Relaxed structures: R-3c Al2O3(0001) on R-3m NiCl2(0001)

4 cells of Al2O3(0001) on 7 of NiCl2(0001), with [1-210] along [1-540]; the film is strained by −4.0% and −4.0% in the plane and +2.1% along its normal. The learned potential PET-MAD placed the film on the substrate, for up to three pairs of terminations. DFT then relaxed up to 6 Å on each side of the interface, with the rest of the substrate held and the rest of the film rigid, and the same atoms of each slab alone.

The interface (64 Al, 56 Cl, 28 Ni and 96 O atoms), relaxed in r2SCAN+rVV10:
244
Lattice="-1.723 8.9528 0 -6.8919 -5.9685 0 0 0 51.84" pbc="T T F"
Cl -6.892 -3.979 6.688
Cl -5.169 -0.995 6.688
Cl -1.723 -0.995 6.688
Cl -6.892 1.989 6.688
Cl -3.446 1.989 6.688
Cl -5.169 4.974 6.688
Cl -1.723 4.974 6.688
Ni -5.169 -2.984 8.007
Ni -6.892 0 8.007
Ni -3.446 0 8.007
Ni 0 0 8.007
Ni -5.169 2.984 8.007
Ni -1.723 2.984 8.007
Ni -3.446 5.968 8.007
Cl -6.892 -1.99 9.326
Cl -3.446 -1.99 9.326
Cl -5.169 0.995 9.326
Cl -1.723 0.995 9.326
Cl -6.892 3.979 9.326
Cl -3.446 3.979 9.326
Cl -1.723 6.963 9.326
Cl -5.169 -2.984 12.386
Cl -6.892 0 12.386
Cl -3.446 0 12.386
Cl 0 0 12.386
Cl -5.169 2.984 12.386
Cl -1.723 2.984 12.386
Cl -3.446 5.968 12.386
Ni -6.892 -1.99 13.705
Ni -3.446 -1.99 13.705
Ni -5.169 0.995 13.705
Ni -1.723 0.995 13.705
Ni -6.892 3.979 13.705
Ni -3.446 3.979 13.705
Ni -1.723 6.963 13.705
Cl -6.892 -3.979 15.024
Cl -5.169 -0.995 15.024
Cl -1.723 -0.995 15.024
Cl -6.892 1.989 15.024
Cl -3.446 1.989 15.024
Cl -5.169 4.974 15.024
Cl -1.723 4.974 15.024
Cl -6.892 -1.99 18.085
Cl -3.446 -1.99 18.085
Cl -5.169 0.995 18.085
Cl -1.723 0.995 18.085
Cl -6.892 3.979 18.085
Cl -3.446 3.979 18.085
Cl -1.723 6.963 18.085
Ni -6.892 -3.979 19.404
Ni -5.169 -0.995 19.404
Ni -1.723 -0.995 19.404
Ni -6.892 1.989 19.404
Ni -3.446 1.989 19.404
Ni -5.169 4.974 19.404
Ni -1.723 4.974 19.404
Cl -5.169 -2.984 20.723
Cl -6.892 0 20.723
Cl -3.446 0 20.723
Cl 0 0 20.723
Cl -5.169 2.984 20.723
Cl -1.723 2.984 20.723
Cl -3.446 5.968 20.723
Cl -6.906 -3.979 23.832
Cl -5.175 -1.002 23.77
Cl -1.72 -0.977 23.782
Cl -6.895 1.991 23.762
Cl -3.437 1.994 23.785
Cl -5.176 4.969 23.769
Cl -1.705 4.959 23.795
Ni -5.147 -2.985 25.102
Ni -6.881 0.015 25.1
Ni -3.465 -0.005 25.091
Ni -8.605 2.965 25.111
Ni -5.172 2.978 25.092
Ni -1.738 2.993 25.134
Ni -3.446 5.975 25.078
Cl -3.438 -1.982 26.404
Cl -5.174 0.998 26.41
Cl -6.894 3.943 26.435
Cl -3.461 3.999 26.413
Cl -1.713 6.96 26.407
Cl -6.832 -1.987 26.462
Cl -1.772 1 26.47
Al -5.997 -1.899 29.05
Al -2.498 1.093 29.038
Al -6.836 2.604 29.111
Al -3.385 5.562 29.177
O -5.627 -3.487 29.408
O -7.531 -1.383 29.442
O -4.778 -0.807 29.391
O -2.188 -0.504 29.412
O -6.493 1 29.403
O -4.056 1.585 29.403
O -1.311 2.199 29.425
O -8.399 3.092 29.404
O -5.606 3.681 29.416
O -3.033 3.964 29.443
O -4.946 6.069 29.417
O -2.176 6.669 29.434
Al -6.833 -4.373 30.367
Al -3.4 -1.388 30.357
Al -7.688 0.107 30.377
Al -4.24 3.067 30.371
Al -5.106 0.592 30.581
Al -1.658 3.579 30.62
Al -5.971 5.073 30.601
Al -2.533 8.063 30.603
O -7.106 -2.98 31.629
O -4.461 -2.333 31.619
O -6.339 -0.353 31.622
O -3.668 0.004 31.615
O -1.012 0.651 31.623
O -7.971 1.505 31.621
O -5.319 2.138 31.614
O -2.897 2.622 31.633
O -7.202 4.113 31.615
O -4.524 4.483 31.623
O -1.875 5.131 31.633
O -3.762 7.098 31.619
Al -5.97 -1.887 32.521
Al -2.526 1.09 32.52
Al -6.829 2.585 32.522
Al -3.388 5.571 32.528
Al -6.833 -4.377 32.949
Al -3.387 -1.394 32.944
Al -4.245 3.083 32.949
Al -7.694 0.1 32.95
O -5.704 -3.273 33.836
O -7.302 -1.43 33.837
O -4.906 -0.968 33.836
O -2.258 -0.289 33.836
O -6.566 1.203 33.836
O -3.856 1.555 33.837
O -1.46 2.016 33.836
O -8.163 3.047 33.837
O -5.767 3.509 33.836
O -3.12 4.188 33.836
O -4.717 6.031 33.837
O -2.321 6.493 33.836
Al -5.109 0.596 34.723
Al -1.663 3.581 34.723
Al -5.971 5.073 34.723
Al -2.525 8.057 34.723
Al -5.971 -1.89 35.153
Al -2.525 1.094 35.153
Al -6.832 2.586 35.153
Al -3.386 5.57 35.153
O -7.224 -2.848 36.041
O -4.514 -2.498 36.041
O -6.173 -0.325 36.04
O -3.778 0.136 36.041
O -1.068 0.486 36.041
O -8.086 1.628 36.041
O -5.376 1.978 36.041
O -2.727 2.659 36.04
O -7.034 4.151 36.04
O -4.64 4.612 36.041
O -1.93 4.963 36.041
O -3.588 7.135 36.04
Al -6.832 -4.378 36.927
Al -3.386 -1.393 36.927
Al -7.693 0.099 36.927
Al -4.247 3.083 36.927
Al -5.109 0.596 37.358
Al -1.663 3.58 37.358
Al -5.971 5.073 37.358
Al -2.525 8.057 37.358
O -5.767 -3.455 38.244
O -7.427 -1.284 38.244
O -4.717 -0.932 38.245
O -2.321 -0.47 38.244
O -6.629 1.022 38.244
O -3.981 1.701 38.244
O -1.271 2.052 38.245
O -8.289 3.193 38.244
O -5.579 3.544 38.245
O -3.183 4.006 38.244
O -4.843 6.177 38.244
O -2.133 6.528 38.245
Al -5.971 -1.89 39.131
Al -2.525 1.094 39.131
Al -6.832 2.586 39.131
Al -3.386 5.57 39.131
Al -6.832 -4.377 39.561
Al -3.386 -1.393 39.561
Al -7.694 0.099 39.561
Al -4.248 3.083 39.561
O -7.034 -2.812 40.448
O -4.64 -2.351 40.449
O -6.237 -0.508 40.449
O -3.588 0.172 40.448
O -1.194 0.633 40.449
O -7.896 1.664 40.448
O -5.502 2.125 40.449
O -2.791 2.476 40.449
O -7.098 3.968 40.449
O -4.45 4.649 40.448
O -2.055 5.11 40.449
O -3.653 6.952 40.449
Al -5.109 0.596 41.338
Al -1.663 3.581 41.338
Al -5.97 5.073 41.338
Al -2.524 8.057 41.338
Al -5.97 -1.891 41.758
Al -2.524 1.094 41.758
Al -6.832 2.586 41.758
Al -3.386 5.57 41.758
O -5.599 -3.419 42.66
O -7.479 -1.447 42.66
O -4.832 -0.805 42.658
O -2.154 -0.435 42.66
O -6.461 1.058 42.66
O -4.033 1.537 42.66
O -1.386 2.18 42.658
O -8.34 3.029 42.66
O -5.693 3.672 42.658
O -3.015 4.042 42.66
O -4.894 6.014 42.66
O -2.247 6.656 42.658
Al -6.832 -4.377 43.682
Al -3.386 -1.393 43.682
Al -7.694 0.099 43.682
Al -4.248 3.083 43.682
Al -5.109 0.597 43.914
Al -1.663 3.581 43.914
Al -5.97 5.073 43.914
Al -2.524 8.057 43.914
O -7.183 -2.991 44.866
O -4.411 -2.391 44.867
O -6.316 -0.29 44.866
O -3.737 -0.007 44.866
O -0.965 0.593 44.867
O -8.045 1.485 44.866
O -5.272 2.085 44.867
O -2.87 2.694 44.866
O -7.178 4.187 44.866
O -4.599 4.47 44.866
O -1.826 5.07 44.867
O -3.732 7.171 44.866
Al -5.97 -1.891 45.149
Al -2.524 1.094 45.149
Al -6.832 2.586 45.149
Al -3.386 5.57 45.149

The strained slab of R-3c Al2O3(0001) alone (64 Al and 96 O atoms), relaxed in r2SCAN+rVV10:
160
Lattice="-1.723 8.9528 0 -6.8919 -5.9685 0 0 0 30.24" pbc="T T F"
Al -5.97 -1.89 7.127
Al -2.524 1.094 7.127
Al -6.831 2.586 7.127
Al -3.385 5.57 7.127
O -5.626 -3.492 7.393
O -7.529 -1.388 7.393
O -4.755 -0.791 7.393
O -2.18 -0.508 7.394
O -6.487 0.984 7.393
O -4.083 1.597 7.393
O -1.309 2.193 7.394
O -8.391 3.088 7.393
O -5.616 3.685 7.393
O -3.041 3.968 7.393
O -4.945 6.073 7.393
O -2.17 6.669 7.394
Al -6.831 -4.377 8.345
Al -3.386 -1.393 8.345
Al -7.693 0.099 8.345
Al -4.247 3.084 8.345
Al -5.108 0.596 8.578
Al -1.663 3.581 8.579
Al -5.97 5.073 8.578
Al -2.524 8.057 8.579
O -7.107 -2.976 9.599
O -4.46 -2.333 9.6
O -6.341 -0.362 9.6
O -3.661 0.009 9.599
O -1.015 0.652 9.599
O -7.969 1.5 9.599
O -5.322 2.144 9.599
O -2.896 2.621 9.599
O -7.202 4.114 9.6
O -4.523 4.485 9.6
O -1.877 5.128 9.599
O -3.757 7.098 9.599
Al -5.97 -1.89 10.505
Al -2.524 1.094 10.505
Al -6.831 2.586 10.505
Al -3.385 5.57 10.505
Al -6.831 -4.377 10.926
Al -3.385 -1.393 10.926
Al -7.693 0.099 10.926
Al -4.247 3.083 10.926
O -5.703 -3.273 11.814
O -7.301 -1.43 11.815
O -4.905 -0.968 11.815
O -2.257 -0.289 11.814
O -6.565 1.203 11.814
O -3.855 1.555 11.815
O -1.459 2.016 11.815
O -8.162 3.047 11.815
O -5.766 3.509 11.815
O -3.119 4.188 11.814
O -4.716 6.031 11.815
O -2.321 6.493 11.815
Al -5.108 0.596 12.701
Al -1.663 3.581 12.701
Al -5.97 5.073 12.701
Al -2.524 8.057 12.701
Al -5.97 -1.89 13.132
Al -2.524 1.094 13.132
Al -6.831 2.586 13.132
Al -3.385 5.57 13.132
O -7.223 -2.848 14.019
O -4.513 -2.498 14.019
O -6.172 -0.325 14.019
O -3.778 0.136 14.019
O -1.067 0.486 14.019
O -8.085 1.628 14.019
O -5.375 1.978 14.019
O -2.726 2.659 14.019
O -7.033 4.151 14.019
O -4.639 4.612 14.019
O -1.929 4.963 14.019
O -3.587 7.135 14.019
Al -6.831 -4.378 14.905
Al -3.385 -1.393 14.905
Al -7.692 0.099 14.905
Al -4.247 3.083 14.905
Al -5.108 0.596 15.337
Al -1.662 3.58 15.337
Al -5.97 5.073 15.337
Al -2.524 8.057 15.337
O -5.766 -3.455 16.223
O -7.426 -1.284 16.222
O -4.716 -0.932 16.223
O -2.321 -0.47 16.223
O -6.628 1.022 16.223
O -3.98 1.701 16.222
O -1.27 2.052 16.223
O -8.288 3.193 16.222
O -5.578 3.544 16.223
O -3.182 4.006 16.223
O -4.842 6.177 16.222
O -2.132 6.528 16.223
Al -5.97 -1.89 17.11
Al -2.524 1.094 17.11
Al -6.831 2.586 17.11
Al -3.385 5.57 17.11
Al -6.831 -4.377 17.54
Al -3.385 -1.393 17.54
Al -7.693 0.099 17.54
Al -4.247 3.083 17.54
O -7.033 -2.812 18.427
O -4.639 -2.351 18.427
O -6.236 -0.508 18.427
O -3.587 0.172 18.427
O -1.193 0.633 18.427
O -7.895 1.664 18.427
O -5.501 2.125 18.427
O -2.79 2.476 18.427
O -7.098 3.968 18.427
O -4.449 4.649 18.427
O -2.055 5.11 18.427
O -3.652 6.952 18.427
Al -5.108 0.596 19.317
Al -1.662 3.581 19.317
Al -5.969 5.073 19.317
Al -2.523 8.057 19.317
Al -5.969 -1.891 19.737
Al -2.523 1.094 19.737
Al -6.831 2.586 19.737
Al -3.385 5.57 19.737
O -5.599 -3.419 20.639
O -7.478 -1.447 20.638
O -4.831 -0.805 20.637
O -2.153 -0.435 20.639
O -6.46 1.058 20.639
O -4.032 1.537 20.638
O -1.385 2.18 20.637
O -8.339 3.029 20.638
O -5.692 3.672 20.637
O -3.014 4.042 20.639
O -4.894 6.014 20.638
O -2.246 6.656 20.637
Al -6.832 -4.377 21.66
Al -3.385 -1.393 21.66
Al -7.693 0.099 21.66
Al -4.247 3.083 21.66
Al -5.108 0.597 21.893
Al -1.662 3.581 21.893
Al -5.969 5.073 21.893
Al -2.523 8.057 21.893
O -7.182 -2.991 22.844
O -4.41 -2.391 22.845
O -6.315 -0.29 22.844
O -3.736 -0.007 22.844
O -0.964 0.593 22.845
O -8.044 1.485 22.844
O -5.271 2.085 22.845
O -2.869 2.694 22.844
O -7.177 4.187 22.844
O -4.598 4.47 22.844
O -1.825 5.07 22.845
O -3.731 7.171 22.844
Al -5.969 -1.891 23.128
Al -2.523 1.094 23.128
Al -6.831 2.586 23.128
Al -3.385 5.57 23.128
